Relaxed structures: F-43m GaP(110) on P-4m2 HgCdTe2(100) [zincblende (110)]

3 cells of GaP(110) on 2 of HgCdTe2(100), with [1-1-2] along [001]; the film is strained by −1.5% and −2.1% in the plane and +1.1% along its normal. The learned potential PET-MAD placed the film on the substrate, for up to three pairs of terminations. DFT then relaxed up to 6 Å on each side of the interface, with the rest of the substrate held and the rest of the film rigid, and the same atoms of each slab alone.

The interface (10 Cd, 30 Ga, 10 Hg, 30 P and 20 Te atoms), relaxed in r2SCAN+rVV10:
100
Lattice="0 6.5552 0 -9.2178 0 0 0 0 56" pbc="T T F"
Te -9.214 1.51 7.607
Te -4.606 1.51 7.607
Cd -6.91 2.846 8.427
Cd -2.301 2.846 8.427
Hg -9.215 0.12 10.03
Hg -4.606 0.12 10.03
Te -6.912 4.975 10.198
Te -2.304 4.975 10.198
Te -4.609 1.646 12.452
Te 0 1.646 12.452
Cd -6.913 3.278 12.452
Cd -2.304 3.278 12.452
Hg -4.609 0 14.757
Hg 0 0 14.757
Te -6.913 4.909 14.757
Te -2.304 4.909 14.757
Te -4.609 1.646 17.061
Te 0 1.646 17.061
Cd -6.913 3.278 17.061
Cd -2.304 3.278 17.061
Hg -4.609 0 19.366
Hg 0 0 19.366
Te -6.913 4.909 19.366
Te -2.304 4.909 19.366
Te -4.609 1.646 21.67
Te 0 1.646 21.67
Cd -6.913 3.278 21.67
Cd -2.304 3.278 21.67
Hg -4.609 0 23.974
Hg 0 0 23.974
Te -6.913 4.909 23.974
Te -2.304 4.909 23.974
Te -4.52 1.817 26.103
Cd -6.965 3.127 26.111
Cd -2.098 3.26 26.325
Te -9.176 1.455 26.437
Te -2.759 5.31 28.136
Hg -5.079 1.012 28.705
Hg -0.237 6.034 28.786
Te -7.371 3.661 29.046
P -2.424 2.179 30.421
Ga -3.245 4.319 30.555
P -5.658 4.506 30.726
Ga -6.169 0.233 30.801
P -8.475 0.337 30.824
Ga -0.152 2.454 30.865
Ga -3.085 1.324 32.523
P -2.512 5.597 32.498
Ga -0.17 5.717 32.64
P -5.424 1.305 32.706
P -8.595 3.542 32.741
Ga -6.286 3.459 32.72
Ga -3.159 4.58 34.541
P -8.59 0.208 34.587
Ga -6.252 0.209 34.595
P -2.441 2.355 34.556
Ga -0.139 2.396 34.627
P -5.487 4.572 34.602
P -5.502 1.288 36.528
Ga -3.182 1.305 36.528
P -8.575 3.473 36.528
Ga -6.254 3.49 36.528
P -2.43 5.658 36.528
Ga -0.109 5.675 36.528
P -8.575 0.196 38.471
Ga -6.254 0.212 38.471
P -2.43 2.381 38.471
Ga -0.109 2.397 38.471
P -5.502 4.566 38.471
Ga -3.182 4.582 38.471
P -5.502 1.288 40.414
Ga -3.182 1.305 40.414
P -8.575 3.473 40.414
Ga -6.254 3.49 40.414
P -2.43 5.658 40.414
Ga -0.109 5.675 40.414
P -8.575 0.196 42.357
Ga -6.254 0.212 42.357
P -2.43 2.381 42.357
Ga -0.109 2.397 42.357
P -5.502 4.566 42.357
Ga -3.182 4.582 42.357
P -5.517 1.266 44.317
Ga -3.19 1.29 44.272
P -8.589 3.451 44.317
Ga -6.262 3.475 44.272
P -2.444 5.636 44.317
Ga -0.117 5.66 44.272
P -8.577 0.191 46.216
P -2.432 2.376 46.216
P -5.505 4.561 46.216
Ga -6.253 0.211 46.318
Ga -0.107 2.396 46.318
Ga -3.18 4.581 46.318
Ga -3.405 0.989 47.786
Ga -6.477 3.174 47.786
Ga -0.332 5.359 47.786
P -5.606 1.145 48.402
P -8.678 3.33 48.402
P -2.533 5.515 48.402

The strained slab of F-43m GaP(110) alone (30 Ga and 30 P atoms), relaxed in r2SCAN+rVV10:
60
Lattice="0 6.5552 0 -9.2178 0 0 0 0 32" pbc="T T F"
P -8.669 0.057 7.041
P -2.524 2.243 7.04
P -5.597 4.428 7.041
Ga -0.323 2.086 7.657
Ga -3.395 4.273 7.657
Ga -6.468 6.458 7.657
Ga -3.17 1.31 9.125
Ga -6.243 3.494 9.126
Ga -0.098 5.679 9.125
P -5.495 1.289 9.228
P -8.568 3.473 9.227
P -2.423 5.659 9.228
P -8.579 0.18 11.127
P -2.434 2.364 11.127
P -5.507 4.549 11.127
Ga -6.253 0.203 11.171
Ga -0.108 2.388 11.171
Ga -3.18 4.572 11.171
P -5.493 1.294 13.086
Ga -3.172 1.31 13.086
P -8.566 3.479 13.086
Ga -6.245 3.495 13.086
P -2.421 5.664 13.086
Ga -0.1 5.68 13.086
P -8.566 0.201 15.029
Ga -6.245 0.218 15.029
P -2.421 2.386 15.029
Ga -0.1 2.403 15.029
P -5.493 4.571 15.029
Ga -3.172 4.588 15.029
P -5.493 1.294 16.972
Ga -3.172 1.31 16.972
P -8.566 3.479 16.972
Ga -6.245 3.495 16.972
P -2.421 5.664 16.972
Ga -0.1 5.68 16.972
P -8.566 0.201 18.915
Ga -6.245 0.218 18.915
P -2.421 2.386 18.915
Ga -0.1 2.403 18.915
P -5.493 4.571 18.915
Ga -3.172 4.588 18.915
Ga -3.18 1.296 20.83
Ga -6.253 3.481 20.83
Ga -0.108 5.666 20.83
P -5.507 1.271 20.875
P -8.58 3.457 20.875
P -2.435 5.642 20.875
P -8.568 0.196 22.774
P -2.423 2.381 22.774
P -5.495 4.566 22.774
Ga -6.243 0.217 22.876
Ga -0.098 2.402 22.876
Ga -3.171 4.587 22.876
Ga -3.395 0.995 24.344
Ga -6.468 3.18 24.344
Ga -0.323 5.365 24.344
P -5.596 1.15 24.96
P -8.669 3.335 24.96
P -2.524 5.52 24.96

The interface (10 Cd, 30 Ga, 10 Hg, 30 P and 20 Te atoms), relaxed in r2SCAN+rVV10:
100
Lattice="0 6.5552 0 -9.2178 0 0 0 0 56" pbc="T T F"
Te -6.916 4.779 7.613
Te -2.307 4.779 7.613
Hg -4.61 6.106 8.412
Hg -0.001 6.106 8.412
Cd -6.911 3.359 10.053
Cd -2.302 3.359 10.053
Te -9.216 1.704 10.155
Te -4.607 1.704 10.155
Hg -4.609 0 12.435
Hg 0 0 12.435
Te -6.913 4.909 12.435
Te -2.304 4.909 12.435
Te -4.609 1.646 14.74
Te 0 1.646 14.74
Cd -6.913 3.278 14.74
Cd -2.304 3.278 14.74
Hg -4.609 0 17.044
Hg 0 0 17.044
Te -6.913 4.909 17.044
Te -2.304 4.909 17.044
Te -4.609 1.646 19.349
Te 0 1.646 19.349
Cd -6.913 3.278 19.349
Cd -2.304 3.278 19.349
Hg -4.609 0 21.653
Hg 0 0 21.653
Te -6.913 4.909 21.653
Te -2.304 4.909 21.653
Te -4.609 1.646 23.958
Te 0 1.646 23.958
Cd -6.913 3.278 23.958
Cd -2.304 3.278 23.958
Hg -0.136 6.201 25.888
Te -6.925 4.94 26.203
Hg -4.607 6.526 26.274
Te -2.403 4.712 26.427
Te -5.021 2.024 28.207
Cd -2.32 2.543 28.575
Te -0.48 0.308 28.995
Cd -6.779 4.375 28.99
P -4.864 5.504 30.492
Ga -5.717 1.08 30.599
Ga -8.568 3.612 30.648
P -8.11 1.279 30.735
P -1.676 3.573 30.731
Ga -2.529 5.685 30.794
P -4.932 2.331 32.506
Ga -2.577 2.449 32.587
Ga -5.578 4.588 32.567
Ga -8.732 0.171 32.705
P -1.831 0.25 32.695
P -7.907 4.561 32.685
Ga -5.612 1.303 34.536
P -7.941 1.293 34.59
Ga -8.706 3.487 34.584
P -1.824 3.477 34.567
P -4.884 5.639 34.556
Ga -2.578 5.672 34.602
Ga -8.704 0.21 36.517
P -1.807 0.194 36.517
P -4.88 2.379 36.517
Ga -2.559 2.395 36.517
P -7.952 4.564 36.517
Ga -5.631 4.58 36.517
P -7.952 1.286 38.46
Ga -5.631 1.303 38.46
Ga -8.704 3.488 38.46
P -1.807 3.471 38.46
P -4.88 5.656 38.46
Ga -2.559 5.673 38.46
Ga -8.704 0.21 40.403
P -1.807 0.194 40.403
P -4.88 2.379 40.403
Ga -2.559 2.395 40.403
P -7.952 4.564 40.403
Ga -5.631 4.58 40.403
P -7.952 1.286 42.346
Ga -5.631 1.303 42.346
Ga -8.704 3.488 42.346
P -1.807 3.471 42.346
P -4.88 5.656 42.346
Ga -2.559 5.673 42.346
Ga -8.712 0.195 44.261
P -1.821 0.171 44.306
P -4.894 2.356 44.306
Ga -2.567 2.38 44.261
P -7.966 4.542 44.306
Ga -5.639 4.566 44.261
P -7.954 1.281 46.205
P -1.809 3.466 46.205
P -4.882 5.651 46.205
Ga -5.63 1.302 46.307
Ga -8.702 3.487 46.307
Ga -2.557 5.672 46.307
Ga -2.781 2.08 47.775
Ga -5.854 4.265 47.775
Ga -8.927 6.45 47.775
P -1.91 0.05 48.391
P -4.983 2.235 48.391
P -8.055 4.42 48.391
